Relaxed structures: I41md TaP(001) on P4/nmm BiOCl(001)

5 cells of TaP(001) on 4 of BiOCl(001), with [120] along [100]; the film is strained by +5.0% and +5.0% in the plane and −3.5% along its normal. The learned potential PET-MAD placed the film on the substrate, for up to three pairs of terminations. DFT then relaxed up to 6 Å on each side of the interface, with the rest of the substrate held and the rest of the film rigid, and the same atoms of each slab alone.

The interface (24 Bi, 24 Cl, 24 O, 25 P and 25 Ta atoms), relaxed in r2SCAN+rVV10:
122
Lattice="7.7858 0 0 0 7.7858 0 0 0 48" pbc="T T F"
Cl 1.946 0.005 7.004
Cl 5.839 0.005 7.004
Cl 1.946 3.897 7.004
Cl 5.839 3.897 7.004
Bi 3.888 1.946 8.38
Bi 7.781 1.946 8.38
Bi 3.888 5.839 8.38
Bi 7.781 5.839 8.38
O 3.892 0.004 9.634
O 7.785 0.004 9.634
O 1.945 1.949 9.632
O 5.838 1.949 9.632
O 3.892 3.897 9.634
O 7.785 3.897 9.634
O 1.945 5.842 9.632
O 5.838 5.842 9.632
Bi 1.944 0.005 10.882
Bi 5.837 0.005 10.882
Bi 1.944 3.898 10.882
Bi 5.837 3.898 10.882
Cl 0 1.946 12.222
Cl 3.893 1.946 12.222
Cl 0 5.839 12.222
Cl 3.893 5.839 12.222
Cl 1.946 0 14.397
Cl 5.839 0 14.397
Cl 1.946 3.893 14.397
Cl 5.839 3.893 14.397
Bi 0 1.946 15.727
Bi 3.893 1.946 15.727
Bi 0 5.839 15.727
Bi 3.893 5.839 15.727
O 0 0 16.985
O 3.893 0 16.985
O 1.946 1.946 16.985
O 5.839 1.946 16.985
O 0 3.893 16.985
O 3.893 3.893 16.985
O 1.946 5.839 16.985
O 5.839 5.839 16.985
Bi 1.946 0 18.243
Bi 5.839 0 18.243
Bi 1.946 3.893 18.243
Bi 5.839 3.893 18.243
Cl 0 1.946 19.574
Cl 3.893 1.946 19.574
Cl 0 5.839 19.574
Cl 3.893 5.839 19.574
Cl 1.946 0 21.749
Cl 5.839 0 21.749
Cl 1.946 3.893 21.749
Cl 5.839 3.893 21.749
Bi 0.045 2.011 23.078
Bi 3.849 2.012 23.075
Bi 0.046 5.793 23.103
Bi 3.83 5.81 23.096
O 1.948 1.811 24.229
O 4.037 3.908 24.249
O 7.634 3.894 24.269
O 1.938 6.005 24.281
O 3.953 0.001 24.448
O 7.721 0.027 24.439
O 5.823 1.892 24.439
O 5.848 5.915 24.444
Bi 1.939 0.041 25.424
Bi 5.823 3.898 25.433
Bi 5.841 0.011 25.548
Bi 2.222 3.329 27.787
Cl 3.632 0.589 28.119
Cl 6.561 2.259 28.103
Cl 5.091 5.534 28.111
Cl 0.391 6.931 28.107
Ta 5.05 1.544 30.025
Ta 0.356 3.144 29.977
Ta 3.48 4.725 29.984
Ta 6.632 6.192 30.05
Ta 1.982 7.724 30.037
P 7.375 0.762 30.817
P 2.688 2.363 30.825
P 5.814 3.895 30.828
P 1.177 5.412 30.83
P 4.316 7.021 30.855
Ta 1.172 1.549 32.675
Ta 4.26 3.098 32.681
Ta 7.393 4.672 32.7
Ta 2.717 6.226 32.704
Ta 5.846 7.779 32.702
P 3.502 0.773 33.58
P 6.612 2.335 33.575
P 1.938 3.884 33.579
P 5.052 5.438 33.582
P 0.391 7.002 33.582
Ta 7.394 0.774 35.427
Ta 2.722 2.331 35.427
Ta 5.837 3.888 35.427
Ta 1.165 5.445 35.427
Ta 4.279 7.002 35.427
P 5.059 1.551 36.308
P 0.388 3.108 36.308
P 3.502 4.665 36.308
P 6.616 6.222 36.308
P 1.945 7.779 36.308
Ta 3.505 0.767 38.151
Ta 6.62 2.324 38.151
Ta 1.948 3.882 38.151
Ta 5.062 5.439 38.151
Ta 0.391 6.996 38.151
P 1.17 1.546 39.051
P 4.285 3.103 39.051
P 7.399 4.66 39.051
P 2.727 6.217 39.051
P 5.842 7.774 39.051
Ta 5.068 1.546 40.969
Ta 0.396 3.103 40.969
Ta 3.51 4.66 40.969
Ta 6.625 6.217 40.969
Ta 1.953 7.775 40.969
P 7.401 0.764 41.789
P 2.729 2.321 41.789
P 5.844 3.878 41.789
P 1.172 5.435 41.789
P 4.287 6.992 41.789

The strained slab of I41md TaP(001) alone (25 P and 25 Ta atoms), relaxed in r2SCAN+rVV10:
50
Lattice="7.7858 0 0 0 7.7858 0 0 0 25.6" pbc="T T F"
Ta 1.941 0.005 7.014
Ta 5.055 1.562 7.014
Ta 0.383 3.119 7.014
Ta 3.498 4.676 7.014
Ta 6.612 6.233 7.014
P 7.391 0.783 7.392
P 2.72 2.34 7.392
P 5.834 3.897 7.392
P 1.162 5.455 7.392
P 4.277 7.012 7.392
Ta 1.166 1.554 9.381
Ta 4.281 3.112 9.381
Ta 7.395 4.669 9.381
Ta 2.723 6.226 9.381
Ta 5.838 7.783 9.381
P 3.501 0.778 10.31
P 6.615 2.335 10.31
P 1.944 3.892 10.31
P 5.058 5.45 10.31
P 0.387 7.007 10.31
Ta 7.394 0.778 12.163
Ta 2.723 2.335 12.163
Ta 5.837 3.892 12.163
Ta 1.165 5.45 12.163
Ta 4.28 7.007 12.163
P 5.06 1.555 13.044
P 0.388 3.112 13.044
P 3.502 4.67 13.044
P 6.617 6.227 13.044
P 1.945 7.784 13.044
Ta 3.506 0.772 14.887
Ta 6.62 2.329 14.887
Ta 1.948 3.886 14.887
Ta 5.063 5.443 14.887
Ta 0.391 7 14.887
P 1.171 1.55 15.788
P 4.285 3.107 15.788
P 7.399 4.665 15.788
P 2.728 6.222 15.788
P 5.842 7.779 15.788
Ta 5.068 1.55 17.706
Ta 0.397 3.107 17.706
Ta 3.511 4.665 17.706
Ta 6.625 6.222 17.706
Ta 1.954 7.779 17.706
P 7.401 0.768 18.526
P 2.73 2.325 18.526
P 5.844 3.882 18.526
P 1.172 5.44 18.526
P 4.287 6.997 18.526
